Relaxed structures: Zr3Se4

In Zr3Se4, a fraction x of the Zr atoms was replaced by Hf. Every composition used one cell of 14 atoms with 6 of these sites, and the atoms and the lattice relaxed.

Zr3Se4 (P-1), relaxed in r2SCAN (VASP):
{"group": "P-1", "cell": {"a": 3.692, "b": 6.736, "c": 7.45, "alpha": 116.18, "beta": 104.34, "gamma": 90.0}, "sites": [["Se", "2i", 0.1078, 0.446, 0.2158], ["Se", "2i", 0.3657, 0.0337, 0.7315], ["Zr", "1a", 0, 0, 0], ["Zr", "2i", 0.254, 0.2986, 0.5075]]}

Zr3Se4 (P-1), relaxed in PBEsol (VASP):
{"group": "P-1", "cell": {"a": 3.604, "b": 6.6, "c": 7.445, "alpha": 115.72, "beta": 103.99, "gamma": 90.02}, "sites": [["Se", "2i", 0.1093, 0.4482, 0.2183], ["Se", "2i", 0.3688, 0.0432, 0.7372], ["Zr", "1a", 0, 0, 0], ["Zr", "2i", 0.252, 0.2912, 0.5041]]}

HfZr2Se4 (P1), relaxed in r2SCAN (VASP):
14
Lattice="-0.0001 -7.3534 0.0063 7.1677 1.8385 -0.0671 -3.0091 -3.6819 6.0097" pbc="T T T"
Se 5.149 0.015 0.141
Se 5.139 -3.689 0.191
Zr 2.727 -7.383 1.808
Hf 2.742 -3.646 1.758
Se 0.152 -7.356 2.63
Se 0.242 -3.687 2.661
Se 3.952 -5.477 3.252
Se 3.997 -1.873 3.297
Zr 1.416 -5.573 4.187
Zr 1.425 -1.789 4.16
Se -0.984 -9.202 5.82
Se -0.986 -5.518 5.805
Hf 4.151 -9.196 5.947
Zr 4.147 -5.525 5.93

HfZr2Se4 (P1), relaxed in PBEsol (VASP):
14
Lattice="-0.0006 -7.1868 0.003 7.1352 1.7974 -0.024 -2.9609 -3.5962 5.9269" pbc="T T T"
Hf 7.129 -5.386 -0.021
Se 5.108 -3.602 0.245
Se 5.121 0.012 0.217
Hf 2.732 -3.583 1.744
Zr 2.73 -7.2 1.767
Se 0.175 -7.188 2.617
Se 0.222 -3.596 2.63
Se 3.975 -5.363 3.244
Se 3.996 -1.822 3.274
Zr 1.442 -1.775 4.15
Zr 1.438 -5.412 4.161
Se -0.94 -8.99 5.702
Se -0.943 -5.393 5.697
Zr 4.165 -5.398 5.893

Hf2ZrSe4 (P1), relaxed in r2SCAN (VASP):
14
Lattice="-0.0001 -7.2987 -0.0006 7.1267 1.8248 -0.0691 -2.9947 -3.649 5.9886" pbc="T T T"
Se 5.112 -3.649 0.164
Se 5.112 0.001 0.164
Hf 2.713 -7.299 1.798
Hf 2.713 -3.65 1.798
Se 0.176 -7.298 2.606
Se 0.176 -3.649 2.606
Se 3.979 -5.475 3.258
Se 3.979 -1.825 3.258
Zr 1.412 -5.473 4.137
Zr 1.412 -1.824 4.137
Se -0.981 -9.123 5.808
Se -0.981 -5.474 5.808
Hf 4.116 -5.473 5.906
Hf 4.116 -1.824 5.906

Hf2ZrSe4 (P1), relaxed in PBEsol (VASP):
14
Lattice="0 -7.1564 0.0002 7.0792 1.7892 -0.0442 -2.9543 -3.5784 5.9278" pbc="T T T"
Se 5.066 -3.578 0.216
Se 5.066 0.001 0.216
Hf 2.701 -7.157 1.768
Hf 2.701 -3.579 1.768
Se 0.172 -7.156 2.596
Se 0.172 -3.578 2.595
Se 3.974 -5.367 3.243
Se 3.974 -1.789 3.243
Zr 1.418 -5.366 4.126
Zr 1.418 -1.788 4.126
Se -0.943 -8.946 5.714
Se -0.943 -5.368 5.713
Hf 4.112 -5.367 5.873
Hf 4.112 -1.789 5.873

Hf5ZrSe8 (P1), relaxed in PBEsol (VASP):
14
Lattice="-0.0001 -7.1399 0.0008 7.0682 1.7851 -0.0474 -2.9524 -3.5707 5.9178" pbc="T T T"
Hf 7.064 -1.782 -0.047
Se 5.049 -3.56 0.202
Se 5.047 -0.008 0.202
Hf 2.69 -7.155 1.764
Hf 2.696 -3.557 1.761
Se 0.158 -7.118 2.604
Se 0.17 -3.593 2.612
Se 3.944 -5.356 3.245
Se 3.98 -1.784 3.236
Hf 1.419 -5.361 4.119
Zr 1.421 -1.778 4.109
Se -0.939 -8.926 5.703
Se -0.928 -5.356 5.681
Hf 4.107 -1.789 5.86

Hf3Se4 (P-1), relaxed in r2SCAN (VASP):
{"group": "P-1", "cell": {"a": 3.625, "b": 6.66, "c": 7.336, "alpha": 116.25, "beta": 104.3, "gamma": 90.0}, "sites": [["Hf", "1a", 0, 0, 0], ["Hf", "2i", 0.2537, 0.3046, 0.5079], ["Se", "2i", 0.1051, 0.4446, 0.2101], ["Se", "2i", 0.3639, 0.0318, 0.7275]]}

Hf3Se4 (P-1), relaxed in PBEsol (VASP):
{"group": "P-1", "cell": {"a": 3.558, "b": 6.6, "c": 7.279, "alpha": 116.01, "beta": 104.15, "gamma": 90.0}, "sites": [["Hf", "1a", 0, 0, 0], ["Hf", "2i", 0.253, 0.3015, 0.5066], ["Se", "2i", 0.1042, 0.4451, 0.2083], ["Se", "2i", 0.3645, 0.0382, 0.7287]]}
